Relaxed structures: Pmmn CuTe(001) on Cmcm CsCuO(110)

9 cells of CuTe(001) on 4 of CsCuO(110), with [100] along [001]; the film is strained by +2.6% and −0.8% in the plane and −0.9% along its normal. The learned potential PET-MAD placed the film on the substrate, for up to three pairs of terminations. DFT then relaxed up to 6 Å on each side of the interface, with the rest of the substrate held and the rest of the film rigid, and the same atoms of each slab alone.

The interface (40 Cs, 76 Cu, 40 O and 36 Te atoms), relaxed in r2SCAN+rVV10:
192
Lattice="9.8321 0 0 0 11.8523 0 0 0 51.2" pbc="T T F"
Cs 1.231 3.441 6.537
Cs 6.147 3.441 6.537
Cs 1.231 9.367 6.537
Cs 6.147 9.367 6.537
O 3.676 5.013 7.537
O 8.592 5.013 7.537
O 3.676 10.939 7.537
O 8.592 10.939 7.537
Cu 2.452 0.285 8.137
Cu 4.906 0.279 8.137
Cu 7.368 0.285 8.137
Cu 9.822 0.279 8.137
Cu 2.452 6.211 8.137
Cu 4.906 6.205 8.137
Cu 7.368 6.211 8.137
Cu 9.822 6.205 8.137
O 1.218 1.478 8.75
O 6.135 1.478 8.75
O 1.218 7.404 8.75
O 6.135 7.404 8.75
Cs 3.683 3.069 9.818
Cs 8.599 3.069 9.818
Cs 3.683 8.995 9.818
Cs 8.599 8.995 9.818
Cs 1.229 0.386 11.673
Cs 6.145 0.386 11.673
Cs 1.229 6.312 11.673
Cs 6.145 6.312 11.673
O 3.687 2.047 12.65
O 8.603 2.047 12.65
O 3.687 7.973 12.65
O 8.603 7.973 12.65
Cu 0 3.206 13.331
Cu 2.458 3.206 13.331
Cu 4.916 3.206 13.331
Cu 7.374 3.206 13.331
Cu 0 9.132 13.331
Cu 2.458 9.132 13.331
Cu 4.916 9.132 13.331
Cu 7.374 9.132 13.331
O 1.229 4.365 14.012
O 6.145 4.365 14.012
O 1.229 10.291 14.012
O 6.145 10.291 14.012
Cs 3.687 0.099 14.988
Cs 8.603 0.099 14.988
Cs 3.687 6.025 14.988
Cs 8.603 6.025 14.988
Cs 1.229 3.268 16.851
Cs 6.145 3.268 16.851
Cs 1.229 9.195 16.851
Cs 6.145 9.195 16.851
O 3.687 4.929 17.828
O 8.603 4.929 17.828
O 3.687 10.855 17.828
O 8.603 10.855 17.828
Cu 0 0.162 18.509
Cu 2.458 0.162 18.509
Cu 4.916 0.162 18.509
Cu 7.374 0.162 18.509
Cu 0 6.088 18.509
Cu 2.458 6.088 18.509
Cu 4.916 6.088 18.509
Cu 7.374 6.088 18.509
O 1.229 1.321 19.19
O 6.145 1.321 19.19
O 1.229 7.247 19.19
O 6.145 7.247 19.19
Cs 3.687 2.981 20.166
Cs 8.603 2.981 20.166
Cs 3.687 8.908 20.166
Cs 8.603 8.908 20.166
Cs 1.229 0.224 22.029
Cs 6.145 0.224 22.029
Cs 1.229 6.151 22.029
Cs 6.145 6.151 22.029
O 3.687 1.885 23.006
O 8.603 1.885 23.006
O 3.687 7.811 23.006
O 8.603 7.811 23.006
Cu 0 3.044 23.687
Cu 2.458 3.044 23.687
Cu 4.916 3.044 23.687
Cu 7.374 3.044 23.687
Cu 0 8.97 23.687
Cu 2.458 8.97 23.687
Cu 4.916 8.97 23.687
Cu 7.374 8.97 23.687
O 1.229 4.203 24.368
O 6.145 4.203 24.368
O 1.229 10.129 24.368
O 6.145 10.129 24.368
Cs 3.687 5.864 25.345
Cs 8.603 5.864 25.345
Cs 3.687 11.79 25.345
Cs 8.603 11.79 25.345
Cs 6.162 3.192 27.229
Cs 6.155 9.188 27.225
Cs 1.241 3.193 27.255
Cs 1.231 9.188 27.25
O 3.701 4.794 28.244
O 8.623 4.792 28.252
O 3.692 10.803 28.261
O 8.608 10.805 28.264
Cu 0.018 5.996 28.824
Cu 2.473 5.997 28.819
Cu 4.934 5.992 28.807
Cu 7.389 5.991 28.811
Cu 0.006 0.129 28.893
Cu 2.462 0.126 28.893
Cu 4.922 0.127 28.881
Cu 7.377 0.127 28.884
O 6.161 7.196 29.337
O 1.246 7.199 29.352
O 1.235 1.306 29.469
O 6.149 1.309 29.457
Cs 3.767 8.754 30.504
Cs 8.553 8.756 30.513
Cs 3.757 2.921 30.679
Cs 8.538 2.922 30.694
Te 6.236 1.187 33.918
Te 6.239 5.151 33.896
Te 9.534 5.173 33.944
Te 2.94 1.149 34
Te 9.541 1.154 33.991
Te 2.948 5.176 33.95
Te 6.234 9.107 33.95
Te 2.927 9.12 34.077
Te 9.557 9.118 34.063
Cu 2.972 3.175 35.629
Cu 6.24 3.176 35.593
Cu 9.507 3.175 35.626
Cu 6.243 7.113 35.607
Cu 6.245 11.083 35.626
Cu 2.984 7.113 35.699
Cu 9.492 7.113 35.689
Cu 2.99 11.084 35.748
Cu 9.482 11.084 35.734
Cu 1.317 1.199 36.144
Cu 4.652 1.204 36.107
Cu 7.832 1.206 36.102
Cu 1.32 5.146 36.098
Cu 4.636 5.143 36.075
Cu 7.847 5.142 36.073
Cu 7.814 9.098 36.149
Cu 1.314 9.101 36.216
Cu 4.674 9.099 36.156
Te 1.323 3.186 37.77
Te 4.614 3.184 37.761
Te 7.866 3.183 37.76
Te 1.319 7.087 37.804
Te 4.636 7.095 37.786
Te 7.848 7.096 37.784
Te 1.317 11.098 37.834
Te 4.648 11.093 37.812
Te 7.837 11.092 37.809
Te 2.962 1.202 41.069
Te 6.24 1.202 41.069
Te 9.517 1.202 41.069
Te 2.962 5.153 41.069
Te 6.24 5.153 41.069
Te 9.517 5.153 41.069
Te 2.962 9.104 41.069
Te 6.24 9.104 41.069
Te 9.517 9.104 41.069
Cu 2.971 3.177 42.741
Cu 6.249 3.177 42.741
Cu 9.526 3.177 42.741
Cu 2.971 7.128 42.741
Cu 6.249 7.128 42.741
Cu 9.526 7.128 42.741
Cu 2.971 11.078 42.741
Cu 6.249 11.078 42.741
Cu 9.526 11.078 42.741
Cu 1.328 1.196 43.185
Cu 4.605 1.196 43.185
Cu 7.883 1.196 43.185
Cu 1.328 5.147 43.185
Cu 4.605 5.147 43.185
Cu 7.883 5.147 43.185
Cu 1.328 9.098 43.185
Cu 4.605 9.098 43.185
Cu 7.883 9.098 43.185
Te 1.325 3.172 44.868
Te 4.603 3.172 44.868
Te 7.88 3.172 44.868
Te 1.325 7.123 44.868
Te 4.603 7.123 44.868
Te 7.88 7.123 44.868
Te 1.325 11.074 44.868
Te 4.603 11.074 44.868
Te 7.88 11.074 44.868

The strained slab of Pmmn CuTe(001) alone (36 Cu and 36 Te atoms), relaxed in r2SCAN+rVV10:
72
Lattice="9.8321 0 0 0 11.8523 0 0 0 24" pbc="T T F"
Te 2.97 1.206 6.542
Te 6.248 1.207 6.542
Te 9.526 1.207 6.542
Te 2.97 5.158 6.542
Te 6.247 5.157 6.542
Te 9.525 5.157 6.542
Te 2.97 9.108 6.543
Te 6.248 9.108 6.541
Te 9.525 9.108 6.542
Cu 2.972 3.183 8.222
Cu 6.244 3.182 8.223
Cu 9.527 3.182 8.223
Cu 2.971 7.133 8.224
Cu 6.249 7.133 8.222
Cu 9.524 7.133 8.223
Cu 2.97 11.083 8.223
Cu 6.248 11.084 8.223
Cu 9.525 11.084 8.223
Cu 1.334 1.207 8.683
Cu 4.607 1.206 8.683
Cu 7.885 1.208 8.682
Cu 1.332 5.158 8.683
Cu 4.609 5.158 8.684
Cu 7.886 5.157 8.683
Cu 1.329 9.108 8.683
Cu 4.613 9.109 8.683
Cu 7.886 9.109 8.683
Te 1.332 3.183 10.356
Te 4.609 3.183 10.357
Te 7.886 3.182 10.355
Te 1.331 7.133 10.356
Te 4.61 7.134 10.356
Te 7.886 7.133 10.356
Te 1.332 11.084 10.356
Te 4.609 11.084 10.356
Te 7.887 11.085 10.356
Te 2.971 1.212 13.523
Te 6.248 1.212 13.523
Te 9.525 1.212 13.523
Te 2.971 5.163 13.523
Te 6.248 5.163 13.523
Te 9.525 5.163 13.523
Te 2.971 9.113 13.523
Te 6.248 9.113 13.523
Te 9.525 9.113 13.523
Cu 2.98 3.186 15.195
Cu 6.257 3.186 15.195
Cu 9.534 3.186 15.195
Cu 2.98 7.137 15.195
Cu 6.257 7.137 15.195
Cu 9.534 7.137 15.195
Cu 2.98 11.088 15.195
Cu 6.257 11.088 15.195
Cu 9.534 11.088 15.195
Cu 1.337 1.206 15.639
Cu 4.614 1.206 15.639
Cu 7.891 1.206 15.639
Cu 1.337 5.157 15.639
Cu 4.614 5.157 15.639
Cu 7.891 5.157 15.639
Cu 1.337 9.107 15.639
Cu 4.614 9.107 15.639
Cu 7.891 9.107 15.639
Te 1.334 3.182 17.322
Te 4.611 3.182 17.322
Te 7.888 3.182 17.322
Te 1.334 7.133 17.322
Te 4.611 7.133 17.322
Te 7.888 7.133 17.322
Te 1.334 11.084 17.322
Te 4.611 11.084 17.322
Te 7.888 11.084 17.322
